Relaxed structures: MoSTe on Bi2Se3

In the stack, the two sheets are strained by up to about 3% to share a cell.

The stack (Bi18Mo13S13Se27Te13), relaxed in r2SCAN+rVV10:
84
Lattice="12.2434 0 0 -6.1217 10.6031 0 0 0 27.9993" pbc="T T F"
Se 0.001 0 6.972
Se 4.081 0.001 6.971
Se 8.163 -0.001 6.971
Se -2.04 3.533 6.971
Se 2.039 3.534 6.971
Se 6.121 3.534 6.968
Se -4.081 7.07 6.971
Se 0 7.069 6.968
Se 4.081 7.069 6.971
Bi 0 2.357 8.548
Bi 4.083 2.356 8.549
Bi 8.162 2.357 8.55
Bi -2.041 5.891 8.549
Bi 2.041 5.89 8.549
Bi -4.081 9.424 8.549
Bi 0 9.425 8.549
Bi 4.08 9.424 8.549
Bi 6.121 5.89 8.551
Se 2.039 1.178 10.513
Se 6.118 1.179 10.507
Se 10.203 1.177 10.512
Se 0.001 4.711 10.51
Se 4.082 4.715 10.505
Se 8.162 4.71 10.504
Se -2.04 8.245 10.508
Se 2.042 8.249 10.507
Se 6.124 8.248 10.509
Bi -2.043 3.539 12.446
Bi 2.043 3.536 12.445
Bi -4.082 7.068 12.449
Bi 4.079 7.065 12.45
Bi -2.036 10.602 12.449
Bi 6.121 10.601 12.442
Bi 6.124 3.534 12.451
Bi -0.001 7.07 12.454
Bi 2.039 10.602 12.45
Se 4.089 2.349 14.037
Se 0.004 2.364 14.022
Se 8.159 2.363 14.04
Se -2.037 5.894 14.043
Se 2.047 5.895 14.042
Se 6.12 5.889 14.045
Se -4.082 9.412 14.031
Se -0.001 9.422 14.046
Se 4.067 9.426 14.034
Te 5.488 0.447 17.649
Te 6.429 3.704 17.646
Te 4.077 6.153 17.647
Te -1.575 7.785 17.646
Te 1.727 8.596 17.645
Te 8.792 1.248 17.658
Te -0.163 2.068 17.679
Te 3.124 2.894 17.663
Te -2.517 4.511 17.654
Te 0.772 5.33 17.654
Te 7.379 6.972 17.651
Te 5.032 9.415 17.666
Te -3.927 10.241 17.669
Mo 0.312 0.168 19.547
Mo 3.61 0.99 19.535
Mo 6.903 1.801 19.525
Mo 10.195 2.615 19.538
Mo 1.25 3.436 19.541
Mo 4.548 4.251 19.527
Mo 7.843 5.063 19.525
Mo -1.106 5.88 19.527
Mo 2.192 6.695 19.523
Mo 5.491 7.507 19.53
Mo -3.454 8.327 19.53
Mo -0.16 9.143 19.522
Mo 3.136 9.953 19.531
S 5.494 0.442 20.981
S 8.783 1.255 20.984
S -0.163 2.075 20.993
S 3.139 2.891 20.987
S 6.432 3.704 20.978
S -2.519 4.522 20.983
S 0.78 5.343 20.984
S 4.073 6.152 20.982
S 7.374 6.965 20.981
S -1.571 7.783 20.98
S 1.72 8.597 20.978
S 5.017 9.408 20.989
S -3.922 10.228 20.99
